Relaxed structures: SrGe2O5

One point defect at a time was put into SrGe2O5: Ge vacancy (site 3 of 3); Sr vacancy; H interstitial. The perfect cell has 48 atoms. Its lattice was held, and the atoms relaxed.

SrGe2O5 (P-1), relaxed in r2SCAN+rVV10:
{"group": "P-1", "cell": {"a": 5.537, "b": 5.618, "c": 6.915, "alpha": 105.82, "beta": 100.89, "gamma": 106.91}, "sites": [["Ge", "1a", 0, 0, 0], ["Ge", "1b", 0, 0, 0.5], ["Ge", "2i", 0.301, 0.6796, 0.7273], ["O", "2i", 0.0321, 0.9076, 0.2332], ["O", "2i", 0.0773, 0.6931, 0.8764], ["O", "2i", 0.2472, 0.3568, 0.5653], ["O", "2i", 0.2896, 0.8833, 0.5766], ["O", "2i", 0.3899, 0.2233, 0.0848], ["Sr", "2i", 0.3476, 0.6791, 0.2173]]}

A neutral Ge vacancy (site 3 of 3) in SrGe2O5 (P-1), 48-atom cell, spin-polarized, relaxed in r2SCAN:
47
Lattice="3.0095 -3.0798 -6.3392 -4.1617 2.3314 -6.4113 9.5273 5.3737 0.0231" pbc="T T T"
O 0.534 0.45 -12.198
Sr 4.948 2.413 -11.35
Ge 1.883 0.381 -11.059
O 5.997 4.255 -10.123
O 1.495 1.647 -9.897
O -1.069 -0.29 -9.572
Ge 7.713 3.377 -9.633
Ge 2.142 3.432 -9.534
O 9.398 2.595 -9.149
O 4.366 -0.211 -8.971
O 3.828 2.659 -8.98
Ge 4.012 1.206 -7.99
O 2.663 -1.931 -7.883
Sr 0.729 -0.616 -7.882
O 1.35 3.226 -7.873
O 7.089 3.411 -7.902
Sr 4.969 4.648 -7.883
O -2.935 1.479 -7.589
O 8.095 0.928 -7.153
O 5.447 1.339 -6.979
O 2.636 0.931 -6.939
Ge 2.887 -2.968 -6.462
O 0.034 1.257 -6.438
Ge 6.995 2.291 -6.388
Ge 1.555 2.33 -6.276
O 8.614 3.283 -5.847
O 3.096 3.353 -5.823
O 1.802 -1.676 -5.613
O 0.39 3.716 -5.562
O 5.876 3.682 -5.642
Sr 7.559 5.561 -5.235
O 5.43 6.704 -5.078
O 6.983 1.276 -4.832
Ge 4.443 3.344 -4.671
O 1.516 1.312 -4.645
Ge 9.89 3.393 -4.635
Sr 3.368 -0.251 -4.414
O -1.042 1.98 -3.793
O 4.551 1.903 -3.673
O 4.004 4.772 -3.718
O 9.375 4.772 -3.677
Ge 0.523 1.156 -3.105
O 6.967 2.839 -2.683
O 1.898 0.066 -2.132
Ge 6.545 4.277 -1.769
Sr 3.391 2.126 -1.327
O 7.867 4.344 -0.579

A neutral Ge vacancy (site 3 of 3) in SrGe2O5 (P-1), 48-atom cell, spin-polarized, relaxed in PBEsol:
47
Lattice="3.0095 -3.0774 -6.3441 -4.1564 2.3433 -6.4204 9.5131 5.3734 0.0144" pbc="T T T"
O 0.502 0.481 -12.231
Sr 4.944 2.412 -11.364
Ge 1.868 0.383 -11.086
O 5.975 4.257 -10.142
O 1.485 1.652 -9.913
O -1.043 -0.298 -9.604
Ge 2.14 3.448 -9.554
Ge 7.716 3.397 -9.639
O 4.384 -0.204 -8.995
O 3.838 2.677 -8.996
Ge 4.004 1.215 -8
O 2.643 -1.91 -7.896
Sr 0.709 -0.593 -7.898
O 1.323 3.243 -7.899
O 7.06 3.422 -7.913
Sr 4.965 4.666 -7.908
O -2.914 1.508 -7.614
O 8.089 0.918 -7.153
O 2.616 0.918 -6.962
O 5.441 1.323 -6.972
Ge 2.92 -2.929 -6.457
O 0.023 1.248 -6.443
Ge 6.989 2.299 -6.397
Ge 1.525 2.316 -6.302
O 8.611 3.31 -5.885
O 3.075 3.363 -5.85
O 5.869 3.705 -5.662
O 1.814 -1.647 -5.619
O 0.374 3.737 -5.591
Sr 7.576 5.558 -5.244
O 5.457 6.717 -5.093
O 6.996 1.277 -4.839
Ge 4.428 3.347 -4.691
Ge 9.884 3.391 -4.651
O 1.532 1.303 -4.641
Sr 3.353 -0.284 -4.355
O -1.061 1.979 -3.802
O 4.532 1.901 -3.681
O 3.987 4.788 -3.735
O 9.359 4.77 -3.677
Ge 0.518 1.169 -3.108
O 6.397 5.679 -2.815
O 6.979 2.841 -2.689
O 1.906 0.072 -2.121
Ge 6.551 4.282 -1.761
Sr 3.389 2.144 -1.333
O 7.878 4.331 -0.558

A neutral Ge vacancy (site 3 of 3) in SrGe2O5 (P-1), 48-atom cell, spin-polarized, relaxed in r2SCAN+rVV10:
47
Lattice="2.9818 -3.0672 -6.3169 -4.1637 2.3411 -6.4172 9.4638 5.332 0.044" pbc="T T T"
O 0.49 0.448 -12.176
Sr 4.899 2.424 -11.351
Ge 1.836 0.385 -11.024
O 5.921 4.242 -10.073
O 1.441 1.647 -9.863
O -1.078 -0.262 -9.57
Ge 7.633 3.365 -9.6
Ge 2.101 3.427 -9.522
O 4.337 -0.211 -8.969
O 3.785 2.652 -8.978
Ge 3.965 1.201 -7.988
O 1.328 3.247 -7.854
O 7.038 3.413 -7.859
O 2.644 -1.904 -7.847
Sr 0.685 -0.625 -7.848
Sr 4.899 4.618 -7.833
O -2.942 1.484 -7.6
O 8.022 0.912 -7.141
O 5.381 1.338 -6.952
O 2.586 0.926 -6.944
Ge 2.876 -2.949 -6.431
O -0.011 1.275 -6.444
Ge 6.935 2.274 -6.361
Ge 1.521 2.328 -6.272
O 8.554 3.247 -5.811
O 3.067 3.34 -5.818
O 1.785 -1.664 -5.583
O 5.828 3.662 -5.601
O 0.367 3.714 -5.547
Sr 7.49 5.526 -5.216
O 5.356 6.653 -5.073
O 6.916 1.238 -4.822
O 1.477 1.297 -4.656
Ge 4.391 3.329 -4.639
Ge 9.813 3.364 -4.582
Sr 3.346 -0.235 -4.409
O -1.061 1.976 -3.779
O 3.938 4.75 -3.684
O 4.505 1.892 -3.641
O 9.282 4.74 -3.631
Ge 0.509 1.153 -3.101
O 6.337 5.644 -2.812
O 6.939 2.821 -2.692
O 1.891 0.061 -2.138
Ge 6.504 4.249 -1.771
Sr 3.359 2.108 -1.305
O 7.806 4.317 -0.561

A neutral Sr vacancy in SrGe2O5 (P-1), 48-atom cell, spin-polarized, relaxed in r2SCAN:
47
Lattice="3.0095 -3.0798 -6.3392 -4.1617 2.3314 -6.4113 9.5273 5.3737 0.0231" pbc="T T T"
Ge -0.961 -0.597 -12.666
O 0.634 0.271 -12.296
Sr 4.925 2.408 -11.359
O 8.489 3.717 -11.181
Ge 1.839 0.363 -11.003
O 6.018 4.292 -10.074
O 1.448 1.613 -9.863
Ge 7.691 3.433 -9.6
O 3.755 2.703 -9.082
O 4.367 -0.18 -9.032
O 9.322 2.649 -8.982
O 8.295 5.123 -8.882
Ge 3.915 1.259 -8.103
Ge -1.568 1.257 -8.045
O 6.916 3.299 -7.882
O 1.393 3.413 -7.885
Sr 0.951 -0.809 -7.808
Sr 4.78 4.613 -7.797
O 2.495 0.991 -7.139
O 7.997 0.954 -7.126
O 5.392 1.509 -7.144
O 6.498 6.342 -7.073
O -0.2 1.3 -6.892
Ge 1.426 2.348 -6.444
Ge 6.973 2.291 -6.288
O 3.026 3.319 -5.801
O 8.611 3.27 -5.777
O 1.947 -1.701 -5.648
O 5.837 3.648 -5.605
O 0.322 3.669 -5.596
O 6.869 1.187 -4.885
Sr 7.477 5.391 -4.888
O 1.555 1.386 -4.802
Ge 4.375 3.33 -4.65
Ge 10.044 3.369 -4.699
O 0.117 -0.544 -3.818
O -0.949 1.938 -3.752
O 3.985 4.805 -3.725
O 4.528 1.942 -3.64
Ge 6.154 1.093 -3.201
Ge 0.732 1.125 -3.118
O 6.92 2.946 -2.819
O 2.368 0.369 -2.562
Ge 6.485 4.239 -1.701
O -0.094 0.875 -1.545
Sr 3.398 2.258 -1.357
O 7.71 4.24 -0.458

A neutral Sr vacancy in SrGe2O5 (P-1), 48-atom cell, spin-polarized, relaxed in PBEsol:
47
Lattice="3.0095 -3.0774 -6.3441 -4.1564 2.3433 -6.4204 9.5131 5.3734 0.0144" pbc="T T T"
O 0.606 0.243 -12.338
Sr 4.922 2.401 -11.349
O 8.466 3.676 -11.214
Ge 1.802 0.382 -11.033
O 5.993 4.283 -10.083
O 1.409 1.662 -9.905
Ge 7.682 3.443 -9.592
O 4.39 -0.161 -9.055
O 3.768 2.701 -9.088
O -1.179 -0.197 -9.016
O 9.357 2.657 -9.028
Ge -1.588 1.282 -8.114
Ge 3.927 1.254 -8.085
O 6.947 3.344 -7.883
O 1.375 3.397 -7.871
Sr 0.93 -0.786 -7.789
Sr 4.807 4.584 -7.803
O 2.483 0.981 -7.151
O 8.044 0.944 -7.112
O 5.386 1.452 -7.077
O 6.46 6.336 -7.145
O -0.238 1.314 -6.932
Ge 1.427 2.331 -6.382
Ge 3.118 -2.978 -6.296
Ge 6.98 2.318 -6.331
O 3.039 3.345 -5.828
O 8.617 3.307 -5.806
O 1.935 -1.69 -5.642
O 0.301 3.709 -5.605
O 5.852 3.682 -5.604
Sr 7.501 5.45 -4.965
O 6.914 1.228 -4.875
O 1.412 1.257 -4.886
Ge 4.384 3.341 -4.654
Ge 10.021 3.382 -4.674
O -0.989 1.969 -3.743
O 3.962 4.804 -3.708
O 9.546 4.779 -3.687
O 4.536 1.959 -3.617
Ge 6.162 1.095 -3.189
Ge 0.731 1.158 -3.184
O 6.949 2.902 -2.748
O 2.372 0.405 -2.613
Ge 6.52 4.27 -1.704
O -0.089 0.94 -1.565
Sr 3.397 2.255 -1.354
O 7.805 4.302 -0.486

A neutral Sr vacancy in SrGe2O5 (P-1), 48-atom cell, spin-polarized, relaxed in r2SCAN+rVV10:
47
Lattice="2.9818 -3.0672 -6.3169 -4.1637 2.3411 -6.4172 9.4638 5.332 0.044" pbc="T T T"
Ge -1.024 -0.601 -12.664
O 0.589 0.25 -12.271
Sr 4.864 2.409 -11.341
O 8.371 3.656 -11.169
Ge 1.777 0.372 -10.969
O 5.934 4.273 -10.028
O 1.37 1.622 -9.835
Ge 7.61 3.407 -9.569
O 3.698 2.689 -9.082
O 4.348 -0.171 -9.032
O 9.25 2.627 -8.972
O 8.237 5.1 -8.886
Ge -1.584 1.267 -8.064
Ge 3.872 1.254 -8.097
O 1.359 3.421 -7.862
Sr 0.91 -0.818 -7.763
O 6.867 3.3 -7.842
Sr 4.709 4.563 -7.752
O 7.948 0.946 -7.099
O 2.452 0.986 -7.135
O 5.333 1.523 -7.12
O 6.412 6.3 -7.088
O -0.236 1.3 -6.879
Ge 1.39 2.344 -6.432
Ge 6.922 2.282 -6.256
O 2.998 3.31 -5.796
O 8.554 3.248 -5.748
O 1.935 -1.684 -5.602
O 5.792 3.636 -5.56
O 0.293 3.663 -5.577
O 6.801 1.156 -4.872
Sr 7.429 5.392 -4.905
O 1.531 1.374 -4.804
Ge 4.324 3.312 -4.619
Ge 9.967 3.344 -4.639
O 0.086 -0.533 -3.785
O -0.962 1.945 -3.732
O 3.915 4.773 -3.683
O 4.479 1.928 -3.606
Ge 6.103 1.078 -3.18
Ge 0.722 1.132 -3.114
O 6.892 2.912 -2.804
O 2.361 0.371 -2.567
Ge 6.457 4.217 -1.705
O -0.083 0.911 -1.532
Sr 3.361 2.247 -1.319
O 7.689 4.245 -0.459

A neutral H interstitial in SrGe2O5 (P-1), 48-atom cell, relaxed in r2SCAN:
49
Lattice="3.0095 -3.0798 -6.3392 -4.1617 2.3314 -6.4113 9.5273 5.3737 0.0231" pbc="T T T"
O 0.557 0.29 -12.221
Sr 4.935 2.385 -11.305
O 8.432 3.613 -11.289
Ge 1.849 0.363 -11.003
O 6.003 4.299 -10.079
O 1.397 1.685 -9.927
Ge 7.701 3.491 -9.669
Ge 2.089 3.478 -9.51
O -1.147 -0.166 -9.075
O 4.439 -0.115 -9.11
O 3.812 2.702 -9.003
O 9.343 2.69 -9.008
Ge 3.991 1.231 -8.075
Ge -1.547 1.263 -8.108
Sr 0.949 -0.782 -7.796
O 1.387 3.366 -7.847
O 6.99 3.366 -7.831
Sr 4.781 4.623 -7.775
H 7.54 4.07 -7.455
O 6.507 6.324 -7.169
O 2.544 0.972 -7.114
O 8.053 0.959 -7.084
O -0.249 1.313 -6.901
O 5.317 1.317 -6.879
Ge 1.416 2.337 -6.353
Ge 6.906 2.228 -6.234
O 3.094 3.37 -5.828
O 8.625 3.35 -5.817
O 1.926 -1.692 -5.589
O 0.308 3.71 -5.594
O 5.865 3.683 -5.57
Sr 3.558 0.078 -4.939
O 1.452 1.31 -4.866
Sr 7.524 5.471 -4.91
O 6.964 1.224 -4.77
Ge 4.389 3.431 -4.619
Ge 9.972 3.428 -4.642
O -0.964 1.979 -3.717
O 4.573 1.975 -3.66
O 3.966 4.823 -3.602
O 9.556 4.776 -3.589
Ge 0.731 1.177 -3.203
O 2.424 0.365 -2.676
O 6.939 2.942 -2.722
Ge 6.509 4.314 -1.696
O 0.03 1.053 -1.521
Sr 3.429 2.238 -1.378
O 7.841 4.401 -0.524
Ge 0.032 0.031 -0.039

A neutral H interstitial in SrGe2O5 (P-1), 48-atom cell, relaxed in PBEsol:
49
Lattice="3.0095 -3.0774 -6.3441 -4.1564 2.3433 -6.4204 9.5131 5.3734 0.0144" pbc="T T T"
O 0.557 0.322 -12.256
Sr 4.935 2.397 -11.329
Ge 1.845 0.38 -11.017
O 5.979 4.309 -10.095
O 1.376 1.703 -9.934
Ge 7.688 3.5 -9.686
Ge 2.088 3.492 -9.526
O -1.126 -0.167 -9.077
O 4.458 -0.11 -9.132
O 3.824 2.717 -9.024
O 9.347 2.7 -9.031
Ge 3.99 1.237 -8.09
Ge -1.544 1.272 -8.116
O 1.371 3.391 -7.859
Sr 0.95 -0.774 -7.803
O 6.973 3.382 -7.844
Sr 4.774 4.632 -7.785
H 7.579 4.058 -7.459
O 6.488 6.322 -7.183
O 8.039 0.947 -7.094
O 2.538 0.966 -7.125
O -0.249 1.306 -6.89
O 5.308 1.304 -6.868
Ge 1.414 2.347 -6.365
Ge 6.898 2.234 -6.246
O 3.092 3.396 -5.86
O 8.607 3.373 -5.855
O 1.928 -1.672 -5.598
O 0.31 3.735 -5.607
O 5.864 3.704 -5.583
Sr 3.56 0.087 -4.953
O 5.426 6.693 -4.964
O 1.465 1.303 -4.876
Sr 7.515 5.485 -4.93
O 6.973 1.217 -4.781
Ge 9.953 3.434 -4.658
Ge 4.381 3.439 -4.63
O -0.978 1.987 -3.718
O 4.554 1.977 -3.662
O 3.939 4.832 -3.606
O 9.518 4.781 -3.596
Ge 0.73 1.182 -3.21
O 2.435 0.365 -2.689
O 6.951 2.942 -2.737
Ge 6.5 4.315 -1.706
O 0.016 1.068 -1.524
Sr 3.418 2.235 -1.379
O 7.828 4.385 -0.511
Ge 0.028 0.032 -0.039

A neutral H interstitial in SrGe2O5 (P-1), 48-atom cell, relaxed in r2SCAN+rVV10:
49
Lattice="2.9818 -3.0672 -6.3169 -4.1637 2.3411 -6.4172 9.4638 5.332 0.044" pbc="T T T"
O 0.522 0.284 -12.181
Sr 4.884 2.395 -11.305
Ge 1.802 0.377 -10.95
O 5.924 4.283 -10.026
O 1.327 1.697 -9.884
Ge 7.622 3.469 -9.634
Ge 2.042 3.472 -9.497
O -1.142 -0.16 -9.091
O 4.421 -0.116 -9.112
O 3.764 2.691 -9.01
O 9.264 2.67 -8.994
Ge 3.953 1.225 -8.078
Ge -1.557 1.27 -8.132
O 1.376 3.395 -7.816
O 6.923 3.358 -7.796
Sr 0.911 -0.797 -7.745
Sr 4.701 4.584 -7.726
H 7.425 4.101 -7.429
O 6.435 6.285 -7.169
O 7.982 0.946 -7.072
O 2.502 0.97 -7.123
O -0.276 1.327 -6.907
O 5.258 1.318 -6.86
Ge 1.386 2.333 -6.346
Ge 6.856 2.219 -6.207
O 3.066 3.348 -5.806
O 8.559 3.318 -5.78
O 0.286 3.704 -5.569
O 1.909 -1.685 -5.547
O 5.822 3.668 -5.53
Sr 3.539 0.095 -4.954
O 5.333 6.621 -4.957
O 1.403 1.278 -4.877
Sr 7.473 5.468 -4.913
O 6.89 1.182 -4.766
Ge 4.345 3.417 -4.58
Ge 9.89 3.4 -4.581
O -0.977 1.986 -3.684
O 4.53 1.963 -3.622
O 3.899 4.799 -3.562
O 9.456 4.744 -3.531
Ge 0.719 1.177 -3.195
O 2.412 0.359 -2.692
O 6.914 2.917 -2.734
Ge 6.463 4.282 -1.71
O 0.055 1.08 -1.496
Sr 3.391 2.207 -1.342
O 7.778 4.38 -0.52
Ge 0.032 0.027 -0.036
